Relaxed surfaces of La2Mn2Si2N (C2/m)

Miller indices refer to the conventional cell with roughly a = 11.1 Å, b = 4.0 Å, c = 7.1 Å, beta = 128.9°. A slab's termination, or an adsorbate's site, needn't be the most stable one. Unless it was free, the lattice is the bulk crystal's, which may come from another functional.

A (001) slab (4 La, 4 Mn, 2 N and 4 Si atoms, net moment 0.7 μB), relaxed in r2SCAN:
14
Lattice="4.085 0 0 -2.0425 5.6352 0 0 0 24.9107" pbc="T T F"
Si 0 1.42 7.948
La 2.043 3.918 7.951
Mn 2.043 0.766 9.156
N 0 4.525 9.496
Mn 0 2.673 10.097
La 2.043 5.17 11.21
Si 2.043 1.942 11.404
Si 2.043 0.462 13.507
La 0 2.87 13.701
Mn 2.043 5.367 14.813
N 2.043 3.514 15.415
Mn 2.043 1.638 15.755
Si 0 0.984 16.963
La 0 4.122 16.96
